Relaxed structures from a DFT study of interstitial N in GaN (P63mc)

They can include metastable forms and reference structures, such as a clean host or a free molecule. Learned potentials proposed many of the starting structures, and made any amorphous part.

A periodic cell (Ga150N151, charge +1, net moment 2 μB), relaxed in HSE06:
301
Lattice="15.9242 0 0 -7.9621 13.7908 0 0 0 15.534" pbc="T T T"
Ga -0.002 1.84 0.002
Ga 3.18 1.834 0.004
Ga 6.367 1.835 -0.002
Ga 9.551 1.837 0.002
Ga 12.739 1.84 0.001
Ga -1.594 4.596 0.001
Ga 1.584 4.596 0.006
Ga 4.766 4.57 0.038
Ga 7.96 4.586 0.009
Ga -3.185 7.358 0.002
Ga -0.017 7.36 0.008
Ga 3.141 7.372 0.048
Ga 9.562 7.362 0.009
Ga -4.776 10.117 -0.001
Ga -1.599 10.117 0
Ga 1.576 10.123 0.005
Ga 4.741 10.143 0.048
Ga 7.98 10.136 0.038
Ga -6.368 12.878 0.004
Ga -3.188 12.873 0
Ga -0.007 12.875 0
Ga 3.172 12.883 0.008
Ga 6.366 12.879 0.006
N 6.368 1.838 1.949
N 11.148 4.596 1.946
N 6.367 7.357 1.933
N -4.778 10.115 1.949
N -0.001 1.839 1.954
N 3.183 1.839 1.954
N 9.552 1.838 1.951
N 12.738 1.839 1.952
N -1.593 4.598 1.952
N 1.59 4.598 1.956
N 4.773 4.591 1.975
N 7.96 4.599 1.951
N -3.186 7.357 1.951
N -0.006 7.358 1.957
N 3.172 7.362 1.982
N 9.552 7.356 1.951
N -1.596 10.116 1.951
N 1.585 10.118 1.955
N 4.764 10.121 1.982
N 7.965 10.12 1.975
N -6.371 12.873 1.954
N -3.188 12.873 1.952
N -0.004 12.873 1.951
N 3.18 12.875 1.957
N 6.368 12.873 1.956
Ga 1.591 0.92 2.592
Ga 4.775 0.919 2.59
Ga 7.96 0.919 2.588
Ga 11.146 0.923 2.59
Ga 14.331 0.922 2.591
Ga -0.003 3.677 2.591
Ga 3.176 3.673 2.599
Ga 6.369 3.67 2.591
Ga 9.559 3.676 2.582
Ga 12.741 3.677 2.587
Ga -1.596 6.435 2.59
Ga 1.579 6.433 2.601
Ga 4.774 6.438 2.589
Ga 7.957 6.438 2.584
Ga 11.15 6.433 2.582
Ga -3.186 9.196 2.588
Ga -0.007 9.197 2.592
Ga 3.169 9.203 2.609
Ga 6.366 9.195 2.589
Ga 9.56 9.197 2.591
Ga -4.778 11.954 2.59
Ga -1.596 11.954 2.589
Ga 1.586 11.956 2.592
Ga 4.773 11.965 2.601
Ga 7.962 11.962 2.599
N 1.593 0.919 4.544
N 4.776 0.919 4.542
N 7.961 0.919 4.54
N 11.149 0.919 4.541
N 14.333 0.919 4.542
N 0.001 3.676 4.542
N 3.181 3.675 4.546
N 6.369 3.672 4.537
N 9.561 3.673 4.53
N 12.743 3.676 4.538
N -1.591 6.435 4.541
N 1.588 6.433 4.549
N 4.778 6.437 4.544
N 7.964 6.435 4.538
N 11.154 6.432 4.53
N -3.185 9.195 4.54
N -0.002 9.195 4.544
N 6.369 9.193 4.544
N 9.559 9.197 4.537
N -4.778 11.953 4.542
N -1.594 11.953 4.541
N 1.59 11.953 4.544
N 4.777 11.957 4.549
N 7.962 11.956 4.547
N 3.179 9.197 4.553
Ga 0 1.838 5.178
Ga 3.184 1.836 5.18
Ga 6.369 1.834 5.177
Ga 9.556 1.835 5.172
Ga 12.741 1.838 5.175
Ga -1.591 4.596 5.175
Ga 1.59 4.594 5.182
Ga 4.777 4.591 5.167
Ga 7.966 4.583 5.153
Ga 11.152 4.594 5.168
Ga -3.181 7.356 5.172
Ga -0.003 7.357 5.179
Ga 3.178 7.357 5.172
Ga 6.371 7.354 5.173
Ga 9.569 7.358 5.153
Ga -4.774 10.116 5.177
Ga -1.594 10.115 5.177
Ga 1.586 10.117 5.184
Ga 4.773 10.118 5.172
Ga 7.967 10.117 5.167
Ga -6.368 12.873 5.18
Ga -3.185 12.871 5.177
Ga -0.002 12.872 5.177
Ga 3.182 12.873 5.179
Ga 6.37 12.875 5.182
N 0.002 1.838 7.131
N 3.186 1.837 7.133
N 6.37 1.836 7.13
N 9.558 1.829 7.124
N 12.743 1.836 7.128
N -1.588 4.595 7.128
N 1.595 4.596 7.134
N 4.778 4.587 7.121
N 7.971 4.568 7.099
N 11.154 4.593 7.121
N 6.38 7.349 7.141
N -3.175 7.356 7.124
N 0.002 7.357 7.131
N 3.179 7.358 7.125
N 9.584 7.362 7.099
N -4.775 10.114 7.13
N -1.592 10.114 7.13
N 1.591 10.114 7.136
N 4.772 10.117 7.125
N 7.971 10.117 7.121
N -6.368 12.871 7.133
N -3.185 12.871 7.13
N -0.001 12.87 7.13
N 3.184 12.869 7.131
N 6.372 12.87 7.134
Ga 4.757 6.422 7.724
Ga 8.015 6.405 7.677
Ga 6.372 9.218 7.724
Ga 1.593 0.919 7.765
Ga 4.778 0.917 7.765
Ga 7.964 0.917 7.762
Ga 11.152 0.916 7.76
Ga 14.335 0.919 7.766
Ga 0.002 3.675 7.766
Ga 3.185 3.673 7.766
Ga 6.373 3.673 7.756
Ga 9.568 3.664 7.751
Ga 12.746 3.673 7.76
Ga -1.588 6.433 7.76
Ga 1.588 6.434 7.764
Ga 11.165 6.43 7.751
Ga -3.182 9.194 7.762
Ga -0.002 9.195 7.766
Ga 3.182 9.195 7.765
Ga 9.56 9.193 7.756
Ga -4.775 11.952 7.765
Ga -1.593 11.952 7.764
Ga 1.59 11.953 7.766
Ga 4.777 11.956 7.764
Ga 7.966 11.954 7.766
N 8.049 6.385 9.611
N 1.594 0.918 9.719
N 4.779 0.92 9.719
N 7.962 0.92 9.717
N 11.155 0.914 9.712
N 14.337 0.915 9.719
N 0.006 3.675 9.719
N 3.192 3.681 9.724
N 6.373 3.684 9.718
N 9.576 3.66 9.705
N 12.751 3.671 9.714
N -1.584 6.431 9.712
N 1.595 6.435 9.718
N 4.772 6.433 9.694
N 11.173 6.426 9.705
N -3.186 9.193 9.717
N -0.002 9.195 9.72
N 3.185 9.194 9.725
N 6.369 9.199 9.694
N 9.551 9.187 9.718
N -4.777 11.95 9.719
N 4.779 11.949 9.718
N 7.962 11.944 9.724
N -1.594 11.953 9.717
N 1.59 11.953 9.72
Ga 6.436 7.317 10.01
Ga 3.187 1.837 10.35
Ga 9.563 1.826 10.345
Ga 7.988 4.573 10.325
Ga 11.162 4.588 10.344
Ga 9.588 7.345 10.325
Ga -3.169 7.354 10.344
Ga -0.001 7.357 10.348
Ga -6.367 12.871 10.35
Ga 3.182 12.871 10.348
Ga 0.003 1.837 10.353
Ga 6.371 1.839 10.352
Ga 12.744 1.834 10.351
Ga -1.586 4.595 10.351
Ga 1.593 4.597 10.354
Ga 4.782 4.601 10.353
Ga 3.179 7.359 10.352
Ga -4.777 10.112 10.352
Ga -1.595 10.116 10.352
Ga 1.585 10.117 10.356
Ga 4.771 10.116 10.352
Ga 7.961 10.107 10.353
Ga -3.185 12.871 10.353
Ga -0.004 12.872 10.352
Ga 6.37 12.871 10.354
N 6.801 7.106 11.933
N 0.002 1.837 12.307
N 3.184 1.834 12.304
N 6.364 1.849 12.308
N 9.56 1.814 12.298
N 12.742 1.835 12.306
N 8.008 4.523 12.289
N -1.588 4.596 12.306
N 1.588 4.597 12.312
N 4.768 4.61 12.318
N 11.162 4.588 12.303
N -3.161 7.363 12.298
N -0.03 7.367 12.301
N 3.089 7.369 12.31
N 9.641 7.352 12.289
N -4.789 10.113 12.308
N -1.603 10.121 12.306
N 1.573 10.124 12.31
N 7.947 10.114 12.318
N 4.717 10.189 12.31
N -6.366 12.875 12.304
N -3.19 12.874 12.306
N -0.012 12.877 12.306
N 3.16 12.891 12.301
N 6.367 12.874 12.312
N 5.91 7.62 12.651
Ga 1.592 0.92 12.944
Ga 4.777 0.918 12.944
Ga 7.956 0.92 12.941
Ga 11.148 0.923 12.945
Ga 14.335 0.925 12.945
Ga 9.597 3.623 12.942
Ga -0.003 3.672 12.945
Ga 3.166 3.652 12.948
Ga 12.753 3.669 12.942
Ga -1.595 6.433 12.945
Ga 11.216 6.426 12.942
Ga -3.188 9.198 12.941
Ga -0.017 9.202 12.944
Ga -4.777 11.953 12.944
Ga -1.6 11.956 12.944
Ga 1.577 11.963 12.944
Ga 7.975 11.981 12.948
Ga 6.374 3.681 12.951
Ga 8.233 6.279 12.979
Ga 1.517 6.434 12.951
Ga 3.153 9.212 12.958
Ga 9.554 9.188 12.951
Ga 4.741 12.018 12.951
Ga 4.491 6.34 13.078
Ga 6.309 9.489 13.078
N 1.59 0.921 14.896
N 4.774 0.922 14.896
N 7.959 0.923 14.893
N 11.145 0.926 14.897
N 14.331 0.922 14.898
N -0.003 3.677 14.898
N 3.178 3.675 14.9
N 6.364 3.684 14.9
N 9.555 3.678 14.894
N 12.741 3.677 14.894
N -1.599 6.434 14.897
N 1.575 6.437 14.904
N 7.96 6.437 14.873
N 11.146 6.435 14.894
N -3.19 9.194 14.893
N -0.008 9.196 14.898
N 3.177 9.198 14.91
N 9.546 9.195 14.9
N -4.781 11.954 14.896
N -1.597 11.955 14.896
N 1.587 11.958 14.898
N 4.767 11.966 14.904
N 7.961 11.959 14.9
N 4.725 6.418 14.971
N 6.359 9.248 14.971
Ga 11.151 4.594 15.532
Ga 6.351 7.366 15.509

A periodic cell (Ga150N151, net moment 1 μB), relaxed in HSE06:
301
Lattice="15.9242 0 0 -7.9621 13.7908 0 0 0 15.534" pbc="T T T"
Ga -0.001 1.839 0.003
Ga 3.179 1.834 0.005
Ga 9.553 1.836 0.004
Ga 12.74 1.839 0.002
Ga -1.592 4.596 0.002
Ga 1.586 4.597 0.005
Ga 4.759 4.571 0.037
Ga 7.967 4.588 0
Ga -3.183 7.358 0.004
Ga -0.019 7.36 0.009
Ga 9.564 7.355 0.001
Ga -1.601 10.118 0
Ga 1.578 10.122 0.003
Ga 7.976 10.142 0.037
Ga -6.368 12.878 0.005
Ga -3.189 12.873 0.001
Ga -0.008 12.876 0
Ga 3.171 12.885 0.009
Ga 6.366 12.876 0.005
Ga 3.132 7.37 0.051
Ga 4.738 10.152 0.052
N 6.367 1.837 1.95
N 7.962 4.594 1.948
N 11.15 4.595 1.948
N 6.367 7.356 1.868
N 9.557 7.356 1.948
N -4.777 10.116 1.95
N 0 1.839 1.956
N 3.182 1.838 1.957
N 9.552 1.837 1.954
N 12.739 1.838 1.954
N -1.592 4.597 1.954
N 1.59 4.598 1.958
N 4.773 4.584 1.977
N -3.185 7.358 1.954
N -0.008 7.358 1.96
N 3.163 7.367 1.988
N -1.598 10.116 1.953
N 1.581 10.12 1.956
N 4.756 10.126 1.988
N 7.971 10.123 1.977
N -6.371 12.874 1.957
N -3.188 12.873 1.954
N -0.006 12.874 1.953
N 3.178 12.876 1.96
N 6.367 12.873 1.958
Ga 1.591 0.92 2.594
Ga 4.775 0.921 2.59
Ga 7.959 0.92 2.589
Ga 11.145 0.923 2.592
Ga 14.331 0.92 2.592
Ga -0.001 3.677 2.592
Ga 3.178 3.675 2.6
Ga 6.37 3.673 2.588
Ga 9.556 3.679 2.581
Ga 12.74 3.677 2.588
Ga -1.596 6.435 2.592
Ga 1.58 6.434 2.604
Ga 4.789 6.448 2.553
Ga 7.941 6.448 2.552
Ga 11.146 6.434 2.582
Ga -3.187 9.196 2.589
Ga -0.008 9.197 2.593
Ga 3.167 9.204 2.61
Ga 6.365 9.177 2.553
Ga 9.558 9.195 2.588
Ga -4.779 11.953 2.59
Ga -1.597 11.954 2.59
Ga 1.585 11.956 2.593
Ga 4.773 11.963 2.604
Ga 7.961 11.959 2.6
N 1.593 0.919 4.547
N 4.776 0.92 4.544
N 7.96 0.919 4.541
N 11.148 0.919 4.543
N 14.333 0.919 4.544
N 0 3.676 4.544
N 3.181 3.675 4.549
N 6.369 3.672 4.536
N 9.561 3.674 4.531
N 12.743 3.675 4.539
N -1.592 6.434 4.543
N 4.779 6.438 4.524
N 7.961 6.436 4.519
N 11.153 6.432 4.531
N -3.186 9.195 4.541
N -0.003 9.196 4.545
N 6.368 9.191 4.524
N 9.559 9.196 4.536
N -4.778 11.952 4.544
N -1.595 11.953 4.543
N 1.589 11.954 4.545
N 7.962 11.956 4.549
N 1.587 6.432 4.552
N 3.176 9.198 4.555
N 4.777 11.958 4.552
Ga 7.965 4.592 5.15
Ga 9.56 7.355 5.15
Ga 0 1.838 5.18
Ga 3.185 1.838 5.183
Ga 6.369 1.838 5.178
Ga 9.554 1.837 5.173
Ga 12.741 1.838 5.177
Ga -1.591 4.596 5.177
Ga 1.591 4.595 5.184
Ga 4.778 4.599 5.161
Ga 11.15 4.595 5.168
Ga -3.184 7.355 5.173
Ga -0.002 7.357 5.181
Ga 3.185 7.354 5.166
Ga 6.37 7.355 5.16
Ga -4.777 10.114 5.178
Ga -1.595 10.115 5.179
Ga 1.586 10.116 5.185
Ga 4.778 10.113 5.166
Ga 7.96 10.111 5.162
Ga -6.369 12.871 5.183
Ga -3.186 12.872 5.179
Ga -0.003 12.873 5.179
Ga 3.182 12.872 5.181
Ga 6.371 12.873 5.184
N 0.002 1.837 7.133
N 3.186 1.838 7.136
N 6.37 1.838 7.131
N 9.558 1.83 7.124
N 12.744 1.835 7.129
N -1.588 4.594 7.129
N 1.595 4.595 7.135
N 4.779 4.593 7.118
N 7.97 4.574 7.098
N 11.155 4.592 7.12
N 6.379 7.349 7.123
N -3.176 7.356 7.124
N 0.001 7.357 7.132
N 3.182 7.357 7.121
N 9.578 7.359 7.098
N -4.777 10.113 7.131
N -1.594 10.115 7.132
N 1.589 10.115 7.136
N 4.774 10.114 7.121
N 7.966 10.113 7.118
N -6.369 12.87 7.136
N -3.186 12.872 7.132
N -0.002 12.871 7.132
N 3.183 12.869 7.132
N 6.372 12.869 7.135
Ga 4.769 6.43 7.737
Ga 8.001 6.413 7.697
Ga 6.37 9.203 7.737
Ga 1.594 0.918 7.769
Ga 4.779 0.919 7.768
Ga 7.963 0.919 7.765
Ga 11.151 0.916 7.762
Ga 14.335 0.917 7.768
Ga 0.003 3.675 7.768
Ga 3.189 3.678 7.768
Ga 6.373 3.679 7.757
Ga 9.565 3.669 7.752
Ga 12.745 3.674 7.763
Ga -1.588 6.433 7.762
Ga 1.592 6.435 7.763
Ga 11.16 6.431 7.752
Ga -3.185 9.193 7.765
Ga -0.002 9.195 7.769
Ga 3.184 9.194 7.762
Ga 9.554 9.19 7.757
Ga 7.964 11.947 7.768
Ga -4.776 11.951 7.768
Ga -1.594 11.953 7.767
Ga 1.59 11.953 7.769
Ga 4.777 11.952 7.763
N 8.041 6.39 9.622
N 1.595 0.917 9.721
N 4.779 0.921 9.721
N 7.961 0.921 9.718
N 11.156 0.913 9.713
N 14.338 0.914 9.721
N 0.007 3.674 9.721
N 3.193 3.683 9.725
N 6.372 3.685 9.717
N 9.578 3.658 9.702
N 12.753 3.67 9.715
N -1.583 6.431 9.713
N 1.592 6.435 9.715
N 4.77 6.439 9.696
N 11.175 6.425 9.702
N -3.187 9.193 9.718
N -0.004 9.196 9.721
N 3.181 9.196 9.719
N 6.363 9.197 9.697
N 9.549 9.188 9.717
N -4.778 11.949 9.721
N 7.962 11.941 9.725
N -1.595 11.953 9.719
N 1.589 11.954 9.721
N 4.778 11.952 9.715
Ga 6.429 7.319 10.139
Ga 9.564 1.827 10.347
Ga 7.988 4.577 10.331
Ga 11.161 4.589 10.346
Ga 9.585 7.342 10.331
Ga -3.171 7.353 10.347
Ga 0.004 1.836 10.356
Ga 3.187 1.84 10.353
Ga 6.37 1.844 10.355
Ga 12.745 1.833 10.353
Ga -1.585 4.594 10.353
Ga 1.596 4.598 10.356
Ga 4.784 4.612 10.361
Ga 0 7.356 10.351
Ga 3.179 7.359 10.352
Ga -4.782 10.11 10.355
Ga -1.597 10.116 10.355
Ga 1.587 10.116 10.358
Ga 4.771 10.115 10.352
Ga 7.953 10.099 10.361
Ga -6.37 12.868 10.353
Ga -3.187 12.872 10.356
Ga -0.004 12.874 10.355
Ga 3.184 12.87 10.351
Ga 6.37 12.867 10.356
N 6.828 7.091 11.978
N 0.003 1.836 12.309
N 3.184 1.838 12.307
N 6.362 1.849 12.309
N 9.566 1.805 12.299
N 12.746 1.832 12.308
N 8.025 4.492 12.286
N -1.583 4.595 12.307
N 1.589 4.597 12.313
N 4.77 4.622 12.322
N 11.17 4.584 12.304
N -3.149 7.362 12.299
N -0.027 7.366 12.302
N 3.082 7.371 12.301
N 9.678 7.353 12.286
N -4.789 10.115 12.309
N -1.604 10.122 12.308
N 1.573 10.125 12.312
N 7.937 10.106 12.322
N 4.713 10.192 12.302
N -6.369 12.872 12.307
N -3.191 12.875 12.309
N -0.013 12.877 12.308
N 3.162 12.889 12.302
N 6.368 12.873 12.313
Ga 1.594 0.918 12.946
Ga 4.777 0.921 12.945
Ga 7.957 0.923 12.941
Ga 11.152 0.917 12.947
Ga 14.338 0.92 12.947
Ga 9.603 3.617 12.945
Ga 0.002 3.671 12.947
Ga 3.177 3.665 12.949
Ga 6.377 3.692 12.948
Ga 12.757 3.667 12.943
Ga 8.229 6.283 12.943
Ga -1.588 6.432 12.947
Ga 11.224 6.424 12.945
N 6.025 7.553 12.944
Ga -3.19 9.196 12.941
Ga -0.015 9.201 12.945
Ga 9.547 9.18 12.948
Ga -4.779 11.951 12.945
Ga -1.6 11.957 12.945
Ga 1.579 11.961 12.945
Ga 7.969 11.964 12.949
Ga 1.528 6.436 12.952
Ga 3.163 9.206 12.953
Ga 4.744 12.007 12.952
Ga 4.536 6.393 13.07
Ga 6.287 9.423 13.071
N 1.591 0.92 14.898
N 4.774 0.921 14.898
N 7.959 0.923 14.895
N 11.146 0.926 14.899
N 14.332 0.922 14.9
N -0.002 3.675 14.9
N 3.172 3.666 14.902
N 6.364 3.685 14.9
N 9.564 3.668 14.897
N 12.744 3.674 14.896
N -1.599 6.433 14.9
N 1.561 6.437 14.906
N 8.006 6.411 14.86
N 11.16 6.432 14.897
N -3.19 9.194 14.895
N -0.011 9.197 14.899
N 3.174 9.2 14.909
N 9.545 9.195 14.9
N -4.78 11.954 14.898
N -1.598 11.955 14.898
N 1.584 11.96 14.899
N 4.76 11.978 14.906
N 7.966 11.968 14.902
N 4.672 6.395 14.992
N 6.352 9.305 14.993
Ga 6.349 7.366 15.336
Ga 6.367 1.841 15.531
Ga 11.153 4.593 15.532
Ga -4.78 10.114 15.531

A periodic cell (Ga150N151, charge -1), relaxed in HSE06:
301
Lattice="15.9242 0 0 -7.9621 13.7908 0 0 0 15.534" pbc="T T T"
Ga 0.001 1.838 0.004
Ga 3.179 1.833 0.006
Ga 9.554 1.836 0.005
Ga 12.741 1.838 0.004
Ga -1.591 4.595 0.004
Ga 1.589 4.598 0.005
Ga 4.757 4.569 0.038
Ga 11.154 4.593 -0.001
Ga -3.183 7.357 0.005
Ga -0.019 7.359 0.01
Ga -1.601 10.117 0
Ga 1.581 10.119 -0.001
Ga 7.976 10.145 0.038
Ga -6.367 12.879 0.006
Ga -3.189 12.873 0.002
Ga -0.008 12.877 0
Ga 3.172 12.886 0.01
Ga 6.367 12.874 0.005
Ga 3.131 7.366 0.05
Ga 4.741 10.154 0.05
N 6.368 1.835 1.949
N 7.963 4.593 1.942
N 6.366 7.357 1.852
N 9.558 7.356 1.941
N -4.775 10.116 1.949
N 0 1.839 1.959
N 3.181 1.836 1.96
N 9.552 1.837 1.956
N 12.739 1.838 1.957
N -1.592 4.597 1.957
N 1.589 4.598 1.96
N 4.772 4.578 1.982
N 11.151 4.594 1.951
N -3.185 7.358 1.956
N -0.01 7.358 1.962
N 3.157 7.37 1.991
N -1.598 10.117 1.954
N 1.578 10.121 1.955
N 4.75 10.13 1.991
N 7.976 10.127 1.982
N -6.37 12.875 1.96
N -3.188 12.873 1.956
N -0.006 12.874 1.954
N 3.177 12.878 1.962
N 6.367 12.873 1.96
Ga 4.795 6.452 2.535
Ga 7.932 6.453 2.535
Ga 6.365 9.17 2.535
Ga 1.592 0.919 2.597
Ga 4.776 0.921 2.591
Ga 7.958 0.921 2.589
Ga 11.144 0.923 2.594
Ga 14.332 0.919 2.593
Ga 0 3.677 2.593
Ga 3.18 3.675 2.601
Ga 6.372 3.675 2.585
Ga 9.553 3.681 2.578
Ga 12.74 3.677 2.59
Ga -1.597 6.436 2.594
Ga 1.581 6.434 2.604
Ga 11.143 6.435 2.578
Ga -3.189 9.196 2.589
Ga -0.008 9.198 2.592
Ga 3.167 9.204 2.609
Ga 9.558 9.193 2.585
Ga -4.78 11.952 2.591
Ga -1.597 11.954 2.59
Ga 1.585 11.956 2.592
Ga 4.772 11.962 2.604
Ga 7.961 11.957 2.601
N 4.776 0.92 4.545
N 7.96 0.92 4.542
N 11.147 0.92 4.545
N 14.333 0.92 4.546
N 0 3.676 4.546
N 6.37 3.672 4.534
N 9.561 3.674 4.529
N 12.743 3.675 4.542
N -1.593 6.434 4.545
N 4.776 6.438 4.514
N 7.962 6.436 4.509
N 11.153 6.432 4.529
N -3.186 9.195 4.542
N -0.005 9.196 4.546
N 6.367 9.193 4.514
N 9.559 9.196 4.534
N -4.778 11.952 4.545
N -1.595 11.953 4.544
N 1.588 11.955 4.546
N 1.593 0.919 4.55
N 3.179 3.675 4.55
N 1.584 6.432 4.552
N 3.174 9.2 4.554
N 4.776 11.961 4.552
N 7.962 11.958 4.55
Ga 7.964 4.595 5.146
Ga 6.369 7.355 5.149
Ga 9.556 7.354 5.146
Ga 0 1.838 5.183
Ga 3.185 1.84 5.186
Ga 6.369 1.841 5.18
Ga 9.553 1.84 5.175
Ga 12.741 1.838 5.18
Ga -1.591 4.596 5.18
Ga 1.591 4.595 5.186
Ga 4.779 4.603 5.158
Ga 11.148 4.596 5.169
Ga -3.186 7.355 5.175
Ga -0.003 7.357 5.182
Ga 3.187 7.354 5.162
Ga -4.78 10.112 5.18
Ga -1.596 10.115 5.181
Ga 1.586 10.117 5.186
Ga 4.779 10.112 5.162
Ga 7.957 10.108 5.158
Ga -6.371 12.87 5.186
Ga -3.188 12.873 5.181
Ga -0.003 12.874 5.181
Ga 3.181 12.872 5.182
Ga 6.37 12.873 5.186
N 0.002 1.837 7.135
N 3.186 1.84 7.138
N 6.369 1.839 7.132
N 9.557 1.832 7.125
N 12.744 1.836 7.131
N -1.588 4.594 7.131
N 1.595 4.595 7.136
N 4.779 4.595 7.113
N 7.969 4.574 7.091
N 11.154 4.593 7.12
N -3.178 7.356 7.125
N -0.001 7.358 7.132
N 3.18 7.358 7.114
N 6.378 7.35 7.107
N 9.577 7.36 7.091
N -4.778 10.113 7.132
N -1.596 10.115 7.133
N 1.586 10.117 7.136
N 4.772 10.116 7.114
N 7.964 10.112 7.113
N -6.37 12.87 7.138
N -3.187 12.872 7.134
N -0.003 12.873 7.133
N 3.182 12.87 7.132
N 6.372 12.87 7.136
Ga 4.772 6.436 7.74
Ga 7.995 6.416 7.697
Ga 6.367 9.197 7.74
Ga 1.595 0.918 7.773
Ga 4.779 0.921 7.771
Ga 7.962 0.922 7.768
Ga 11.149 0.917 7.765
Ga 14.335 0.916 7.772
Ga 0.005 3.676 7.772
Ga 3.194 3.683 7.773
Ga 6.373 3.685 7.76
Ga 9.56 3.673 7.757
Ga 12.743 3.675 7.766
Ga -1.59 6.434 7.765
Ga 1.594 6.437 7.763
Ga 11.154 6.433 7.757
Ga -3.188 9.192 7.768
Ga -0.003 9.195 7.771
Ga 3.184 9.194 7.761
Ga 9.549 9.187 7.76
Ga -4.778 11.95 7.771
Ga 4.777 11.949 7.763
Ga 7.962 11.941 7.773
Ga -1.595 11.953 7.77
Ga 1.589 11.954 7.771
N 8.05 6.385 9.607
N 1.597 0.917 9.724
N 4.78 0.921 9.723
N 7.961 0.923 9.721
N 11.155 0.915 9.714
N 14.339 0.914 9.723
N 0.008 3.674 9.723
N 3.198 3.686 9.727
N 6.371 3.688 9.716
N 9.576 3.659 9.703
N 12.753 3.669 9.717
N -1.585 6.431 9.714
N 1.588 6.435 9.712
N 4.762 6.447 9.681
N 11.173 6.425 9.703
N -3.189 9.193 9.721
N -0.006 9.197 9.723
N 3.176 9.199 9.714
N 6.352 9.201 9.681
N 9.546 9.187 9.716
N -4.778 11.949 9.723
N 7.961 11.936 9.727
N -1.596 11.954 9.722
N 1.587 11.955 9.723
N 4.775 11.956 9.712
Ga 6.441 7.314 10.203
Ga 7.982 4.592 10.344
Ga 11.158 4.59 10.349
Ga 9.569 7.34 10.344
Ga 0.005 1.836 10.359
Ga 3.189 1.846 10.357
Ga 9.563 1.832 10.351
Ga 12.745 1.833 10.355
Ga 6.37 1.852 10.359
Ga -1.584 4.594 10.355
Ga 1.6 4.6 10.358
Ga 4.793 4.634 10.37
Ga -3.175 7.35 10.351
Ga 0 7.356 10.353
Ga 3.182 7.358 10.351
Ga -4.789 10.106 10.359
Ga -1.599 10.115 10.358
Ga 1.588 10.115 10.361
Ga 4.773 10.113 10.351
Ga 7.938 10.081 10.37
Ga -6.374 12.864 10.357
Ga -3.189 12.873 10.359
Ga -0.005 12.876 10.358
Ga 3.184 12.87 10.353
Ga 6.37 12.863 10.358
N 6.847 7.079 11.955
N 0.005 1.836 12.312
N 3.184 1.838 12.309
N 6.363 1.85 12.311
N 9.573 1.798 12.302
N 12.749 1.829 12.31
N 8.048 4.468 12.289
N -1.579 4.593 12.31
N 1.589 4.595 12.314
N 4.765 4.617 12.325
N 11.181 4.577 12.306
N 9.709 7.345 12.289
N -3.14 7.359 12.302
N -0.026 7.365 12.304
N 3.074 7.368 12.294
N -4.79 10.113 12.311
N -1.604 10.121 12.31
N 1.573 10.124 12.314
N 7.938 10.113 12.325
N 4.71 10.203 12.294
N -6.37 12.873 12.309
N -3.192 12.875 12.312
N -0.013 12.877 12.31
N 3.163 12.889 12.304
N 6.369 12.875 12.314
Ga 1.596 0.917 12.947
Ga 4.778 0.925 12.946
Ga 7.958 0.927 12.94
Ga 11.155 0.914 12.949
Ga 14.34 0.917 12.949
Ga 9.611 3.614 12.949
Ga 0.006 3.671 12.949
Ga 6.385 3.708 12.939
Ga 12.762 3.664 12.945
Ga 8.193 6.302 12.898
Ga -1.584 6.432 12.949
Ga 11.23 6.418 12.949
Ga -3.193 9.193 12.94
Ga -0.012 9.2 12.945
Ga 3.176 9.199 12.946
Ga 9.535 9.165 12.939
Ga -4.782 11.948 12.946
Ga -1.601 11.956 12.945
Ga 1.581 11.959 12.945
Ga 3.183 3.671 12.952
Ga 1.535 6.437 12.951
N 5.992 7.573 12.996
Ga 4.747 12.001 12.951
Ga 7.967 11.957 12.952
Ga 4.568 6.409 13.06
Ga 6.288 9.388 13.06
N 8.015 6.405 14.842
N 1.591 0.92 14.9
N 4.775 0.92 14.9
N 7.96 0.923 14.896
N 11.147 0.926 14.903
N 14.333 0.922 14.903
N -0.002 3.674 14.903
N 3.168 3.658 14.905
N 6.363 3.684 14.898
N 9.57 3.664 14.902
N 12.748 3.672 14.899
N -1.599 6.432 14.903
N 1.554 6.436 14.907
N 11.166 6.429 14.902
N -3.189 9.194 14.896
N -0.011 9.197 14.9
N 3.175 9.199 14.908
N 9.546 9.196 14.898
N -4.779 11.954 14.9
N -1.598 11.955 14.9
N 1.584 11.96 14.9
N 4.758 11.984 14.907
N 7.97 11.976 14.905
N 4.648 6.377 15.011
N 6.356 9.335 15.011
Ga 6.339 7.373 15.226
Ga 6.368 1.845 15.528
Ga 7.967 4.597 15.522
Ga 9.557 7.351 15.522
Ga -4.784 10.111 15.528
